Relaxed structures: I4/mmm SnF4(001) on P63/mmc WSe2(0001)

3 cells of SnF4(001) on 5 of WSe2(0001), with [110] along [1-100]; the film is strained by −0.6% and −4.3% in the plane and +0.4% along its normal. The learned potential PET-MAD placed the film on the substrate, for up to three pairs of terminations. DFT then relaxed up to 6 Å on each side of the interface, with the rest of the substrate held and the rest of the film rigid, and the same atoms of each slab alone.

The interface (60 F, 40 Se, 15 Sn and 20 W atoms), relaxed in r2SCAN+rVV10:
135
Lattice="0 5.7146 0 -8.2483 -2.8573 0 0 0 60.48" pbc="T T F"
Se -6.592 -1.912 7.793
Se -8.242 0.946 7.793
Se -4.942 0.946 7.793
Se -1.643 0.946 7.793
Se -3.293 3.803 7.793
W -8.245 -0.959 9.457
W -4.945 -0.959 9.457
W -6.595 1.898 9.457
W -3.296 1.898 9.457
W -1.646 4.755 9.457
Se -6.595 -1.912 11.117
Se -8.245 0.945 11.117
Se -4.945 0.945 11.117
Se -1.646 0.945 11.117
Se -3.296 3.802 11.117
Se -4.949 -0.952 14.433
Se -6.599 1.905 14.433
Se -3.299 1.905 14.433
Se 0 1.905 14.433
Se -1.65 4.762 14.433
W -6.599 -1.905 16.099
W -4.949 0.952 16.099
W -1.65 0.952 16.099
W -3.299 3.81 16.099
W 0 3.81 16.099
Se -4.949 -0.952 17.766
Se -6.599 1.905 17.766
Se -3.299 1.905 17.766
Se 0 1.905 17.766
Se -1.65 4.762 17.766
Se -6.599 -1.905 20.975
Se -4.949 0.952 20.975
Se -1.65 0.952 20.975
Se -3.299 3.81 20.975
Se 0 3.81 20.975
W -4.949 -0.952 22.641
W -6.599 1.905 22.641
W -3.299 1.905 22.641
W 0 1.905 22.641
W -1.65 4.762 22.641
Se -6.599 -1.905 24.308
Se -4.949 0.952 24.308
Se -1.65 0.952 24.308
Se -3.299 3.81 24.308
Se 0 3.81 24.308
Se -6.608 0.051 27.567
Se -3.314 0.053 27.565
Se -0.01 0.054 27.564
Se -4.962 2.906 27.569
Se -1.663 2.912 27.564
W -4.96 -0.904 29.23
W -6.613 1.955 29.23
W -3.31 1.957 29.229
W -0.012 1.961 29.225
W -1.662 4.82 29.224
Se -6.608 0.047 30.892
Se -3.312 0.052 30.892
Se -0.015 0.06 30.888
Se -4.962 2.902 30.894
Se -1.659 2.92 30.887
F -7.482 1.542 33.548
F -4.744 -1.179 33.553
F -1.988 1.432 33.552
F -5.978 2.847 35.315
F -3.366 2.984 35.287
F -0.755 3.131 35.318
Sn -4.746 -1.304 35.438
F -6.267 -0.018 35.395
F -3.362 0.127 35.44
F -0.452 0.283 35.379
Sn -7.488 1.558 35.439
Sn -1.981 1.561 35.437
F -4.746 -1.341 37.329
F -7.489 1.564 37.329
F -1.982 1.6 37.329
F -7.489 -1.295 37.358
F -4.74 1.532 37.354
F -1.986 4.446 37.354
Sn -7.487 -1.296 39.261
F -6.113 0.133 39.26
F -3.365 0.131 39.259
F -0.614 0.134 39.26
Sn -4.737 1.562 39.261
F -6.114 2.988 39.259
F -3.364 2.991 39.26
F -0.616 2.988 39.259
Sn -1.988 4.419 39.261
F -7.488 -1.297 41.168
F -4.739 -1.297 41.173
F -7.488 1.56 41.173
F -4.739 1.561 41.168
F -1.99 1.56 41.173
F -1.989 4.418 41.168
Sn -4.737 -1.296 43.08
F -6.114 0.131 43.079
F -3.364 0.134 43.079
F -0.616 0.131 43.079
Sn -7.487 1.562 43.08
Sn -1.988 1.562 43.08
F -6.113 2.991 43.079
F -3.365 2.988 43.079
F -0.614 2.991 43.079
F -7.488 -1.297 44.993
F -4.739 -1.297 44.987
F -7.488 1.561 44.987
F -4.739 1.56 44.993
F -1.989 1.561 44.987
F -1.99 4.417 44.993
Sn -7.487 -1.296 46.9
F -6.113 0.133 46.899
F -3.365 0.131 46.898
F -0.614 0.134 46.899
Sn -4.737 1.562 46.9
F -6.114 2.988 46.898
F -3.364 2.991 46.899
F -0.616 2.988 46.898
Sn -1.988 4.419 46.9
F -7.488 -1.298 48.797
F -4.738 1.559 48.797
F -1.989 4.417 48.797
F -4.742 -1.3 48.914
F -7.492 1.557 48.914
F -1.993 1.557 48.914
Sn -4.741 -1.302 50.811
F -6.111 0.132 50.828
F -3.364 0.124 50.829
F -0.612 0.132 50.828
Sn -7.49 1.555 50.811
Sn -1.992 1.555 50.811
F -6.113 2.981 50.829
F -3.361 2.989 50.828
F -0.614 2.981 50.829
F -4.75 -1.303 52.693
F -7.499 1.554 52.693
F -2 1.554 52.693

The strained slab of I4/mmm SnF4(001) alone (60 F and 15 Sn atoms), relaxed in r2SCAN+rVV10:
75
Lattice="0 5.7146 0 -8.2483 -2.8573 0 0 0 33.6" pbc="T T F"
F -4.725 -1.167 7.248
F -7.472 1.566 7.209
F -2.01 1.559 7.219
F -0.398 0.388 9.031
F -5.999 2.912 9.05
F -0.817 3.243 9.032
Sn -4.737 -1.259 9.12
F -6.247 0.046 9.111
F -3.253 0.076 9.13
Sn -7.495 1.608 9.083
Sn -1.972 1.609 9.093
F -3.441 2.943 9.071
F -4.743 -1.272 11.014
F -7.509 1.611 10.978
F -1.953 1.608 10.987
F -7.48 -1.254 11.12
F -4.734 1.566 11.117
F -1.99 4.463 11.12
Sn -7.483 -1.264 13.013
F -6.11 0.165 13.012
F -3.362 0.162 13.011
F -0.611 0.165 13.012
Sn -4.734 1.593 13.013
F -6.111 3.019 13.011
F -3.361 3.022 13.012
F -0.612 3.02 13.011
Sn -1.984 4.45 13.013
F -7.485 -1.266 14.92
F -4.736 -1.266 14.925
F -7.485 1.591 14.925
F -4.736 1.592 14.92
F -1.986 1.591 14.925
F -1.986 4.449 14.92
Sn -4.734 -1.265 16.832
F -6.111 0.162 16.831
F -3.361 0.165 16.831
F -0.612 0.162 16.831
Sn -7.483 1.593 16.832
Sn -1.984 1.593 16.832
F -6.11 3.022 16.831
F -3.362 3.019 16.831
F -0.611 3.022 16.831
F -7.485 -1.266 18.745
F -4.736 -1.266 18.739
F -7.485 1.592 18.739
F -4.736 1.591 18.745
F -1.986 1.592 18.739
F -1.986 4.448 18.745
Sn -7.483 -1.264 20.652
F -6.11 0.165 20.651
F -3.362 0.162 20.651
F -0.611 0.165 20.651
Sn -4.734 1.593 20.652
F -6.111 3.019 20.651
F -3.361 3.022 20.651
F -0.612 3.02 20.651
Sn -1.984 4.45 20.652
F -7.484 -1.267 22.549
F -4.735 1.59 22.549
F -1.986 4.448 22.549
F -4.739 -1.269 22.666
F -7.488 1.588 22.666
F -1.989 1.588 22.666
Sn -4.738 -1.271 24.564
F -6.107 0.163 24.581
F -3.36 0.155 24.581
F -0.608 0.163 24.581
Sn -7.487 1.586 24.564
Sn -1.988 1.586 24.564
F -6.11 3.012 24.581
F -3.358 3.021 24.581
F -0.611 3.012 24.581
F -4.747 -1.272 26.445
F -7.496 1.586 26.445
F -1.997 1.586 26.445
